Relaxed crystal structures

YMg2Rh3 (P4/mmm), relaxed in r2SCAN:
{"group": "P4/mmm", "cell": {"a": 3.244, "c": 9.398}, "sites": [["Y", "1a", 0, 0, 0], ["Mg", "2g", 0, 0, 0.3455], ["Rh", "2h", 0.5, 0.5, 0.1839], ["Rh", "1d", 0.5, 0.5, 0.5]]}

YMg2Rh3 (P-3m1), relaxed in r2SCAN:
{"group": "P-3m1", "cell": {"a": 4.538, "c": 5.544}, "sites": [["Y", "1a", 0, 0, 0], ["Mg", "2d", "1/3", "2/3", 0.6562], ["Rh", "2d", "1/3", "2/3", 0.1774], ["Rh", "1b", 0, 0, 0.5]]}

YMg2Ir3 (P-3m1), relaxed in r2SCAN:
{"group": "P-3m1", "cell": {"a": 4.538, "c": 5.57}, "sites": [["Y", "1a", 0, 0, 0], ["Mg", "2d", "1/3", "2/3", 0.6617], ["Ir", "2d", "1/3", "2/3", 0.1816], ["Ir", "1b", 0, 0, 0.5]]}

YRh3Tl2 (P-3m1), relaxed in r2SCAN:
{"group": "P-3m1", "cell": {"a": 4.716, "c": 5.638}, "sites": [["Y", "1a", 0, 0, 0], ["Tl", "2d", "1/3", "2/3", 0.6877], ["Rh", "2d", "1/3", "2/3", 0.1992], ["Rh", "1b", 0, 0, 0.5]]}

YRh3Tl2 (C2/m), relaxed in r2SCAN:
{"group": "C2/m", "cell": {"a": 8.315, "b": 4.64, "c": 5.637, "beta": 92.99}, "sites": [["Y", "2a", 0, 0, 0], ["Tl", "4i", 0.3321, 0, 0.6853], ["Rh", "4i", 0.3342, 0, 0.1949], ["Rh", "2c", 0, 0, 0.5]]}
